Relaxed crystal structures

PbNiO(BO3) (Pnma), relaxed in r2SCAN+U:
{"group": "Pnma", "cell": {"a": 6.776, "b": 5.811, "c": 8.318}, "sites": [["Ni", "4a", 0, 0, 0], ["Pb", "4c", -0.0437, 0.25, 0.6417], ["B", "4c", 0.2178, 0.25, 0.2557], ["O", "4c", 0.1053, 0.25, 0.8936], ["O", "4c", 0.8072, 0.25, 0.098], ["O", "8d", 0.1717, 0.0417, 0.1835]]}

MgNiBO4 (Pnma), relaxed in r2SCAN+U:
{"group": "Pnma", "cell": {"a": 9.773, "b": 5.788, "c": 4.398}, "sites": [["Ni", "4a", 0, 0, 0], ["Mg", "4c", 0.2752, 0.25, 0.9694], ["B", "4c", 0.0899, 0.25, 0.4053], ["O", "4c", 0.0929, 0.25, 0.7242], ["O", "4c", 0.4468, 0.25, 0.2471], ["O", "8d", 0.1513, 0.0415, 0.2589]]}

LiNiSiO4 (Pnma), relaxed in r2SCAN+U:
{"group": "Pnma", "cell": {"a": 9.763, "b": 5.689, "c": 4.71}, "sites": [["Li", "4a", 0, 0, 0], ["Ni", "4c", 0.269, 0.25, 0.9904], ["Si", "4c", 0.0942, 0.25, 0.444], ["O", "4c", 0.0994, 0.25, 0.7851], ["O", "4c", 0.4387, 0.25, 0.1828], ["O", "8d", 0.1706, 0.0302, 0.2763]]}

BeNiAlO4 (Pnma), relaxed in r2SCAN+U:
{"group": "Pnma", "cell": {"a": 9.348, "b": 5.592, "c": 4.467}, "sites": [["Ni", "4a", 0, 0, 0], ["Al", "4c", 0.2723, 0.25, 0.9811], ["Be", "4c", 0.088, 0.25, 0.4275], ["O", "4c", 0.0967, 0.25, 0.7788], ["O", "4c", 0.4303, 0.25, 0.2136], ["O", "8d", 0.1637, 0.0199, 0.2461]]}

ZnNiBO4 (Pnma), relaxed in r2SCAN+U:
{"group": "Pnma", "cell": {"a": 9.835, "b": 5.787, "c": 4.408}, "sites": [["Ni", "4a", 0, 0, 0], ["Zn", "4c", 0.2791, 0.25, 0.9608], ["B", "4c", 0.0905, 0.25, 0.4074], ["O", "4c", 0.0918, 0.25, 0.7249], ["O", "4c", 0.4482, 0.25, 0.2468], ["O", "8d", 0.151, 0.0419, 0.2588]]}

BeNiScO4 (Pnma), relaxed in r2SCAN+U:
{"group": "Pnma", "cell": {"a": 9.88, "b": 5.915, "c": 4.6}, "sites": [["Ni", "4a", 0, 0, 0], ["Sc", "4c", 0.2737, 0.25, 0.9641], ["Be", "4c", 0.0839, 0.25, 0.4087], ["O", "4c", 0.0898, 0.25, 0.7461], ["O", "4c", 0.4361, 0.25, 0.2653], ["O", "8d", 0.1528, 0.0294, 0.2413]]}

SrNiO(BO3) (Pnma), relaxed in r2SCAN+U:
{"group": "Pnma", "cell": {"a": 6.106, "b": 5.872, "c": 8.792}, "sites": [["Ni", "4a", 0, 0, 0], ["Sr", "4c", 1.0172, 0.25, 0.6452], ["B", "4c", 0.2013, 0.25, 0.2533], ["O", "4c", 0.1281, 0.25, 0.9124], ["O", "4c", 0.7543, 0.25, 0.0935], ["O", "8d", 0.1739, 0.0434, 0.1808]]}

Ni2BO4 (Pnma), relaxed in r2SCAN+U:
{"group": "Pnma", "cell": {"a": 9.745, "b": 5.722, "c": 4.397}, "sites": [["Ni", "4a", 0, 0, 0], ["Ni", "4c", 0.2743, 0.25, 0.9781], ["B", "4c", 0.0919, 0.25, 0.4117], ["O", "4c", 0.0943, 0.25, 0.7294], ["O", "4c", 0.448, 0.25, 0.2394], ["O", "8d", 0.1531, 0.0396, 0.2601]]}

MgNiBO4 (Pnma), relaxed in HSE06:
{"group": "Pnma", "cell": {"a": 9.778, "b": 5.77, "c": 4.38}, "sites": [["Ni", "4a", 0, 0, 0], ["Mg", "4c", 0.2754, 0.25, 0.9679], ["B", "4c", 0.0893, 0.25, 0.4022], ["O", "4c", 0.0923, 0.25, 0.7223], ["O", "4c", 0.447, 0.25, 0.2517], ["O", "8d", 0.1501, 0.0413, 0.2555]]}

BiBeNiO4 (Pnma), relaxed in r2SCAN+U:
{"group": "Pnma", "cell": {"a": 6.493, "b": 5.7, "c": 8.977}, "sites": [["Ni", "4a", 0, 0, 0], ["Bi", "4c", 1.0851, 0.25, 0.6715], ["Be", "4c", 0.2242, 0.25, 0.2741], ["O", "4c", 0.1434, 0.25, 0.9139], ["O", "4c", 0.8176, 0.25, 0.0673], ["O", "8d", 0.1704, 0.0159, 0.1973]]}

MgNiBO4 (Pnma), relaxed in r2SCAN+U:
{"group": "Pnma", "cell": {"a": 9.187, "b": 3.058, "c": 9.168}, "sites": [["Ni", "4c", 0.1193, 0.25, 0.5577], ["Mg", "4c", 0.1106, 0.25, 0.182], ["B", "4c", 0.1619, 0.25, 0.8652], ["O", "4c", 0.0168, 0.25, 0.8678], ["O", "4c", 0.2363, 0.25, 0.7327], ["O", "4c", 0.2425, 0.25, -0.0063], ["O", "4c", 0.0105, 0.25, 0.3893]]}

MgNiBO4 (P21/c), relaxed in r2SCAN+U:
{"group": "P2_1/c", "cell": {"a": 3.061, "b": 9.198, "c": 9.191, "beta": 93.08}, "sites": [["Ni", "4e", 0.2486, 0.5586, 0.12], ["Mg", "4e", 0.2415, 0.1828, 0.1094], ["B", "4e", 0.2701, 0.8657, 0.1628], ["O", "4e", 0.2759, 0.8677, 0.018], ["O", "4e", 0.2437, 0.7349, 0.2378], ["O", "4e", 0.281, 0.9954, 0.2421], ["O", "4e", 0.2274, 0.3891, 0.01]]}
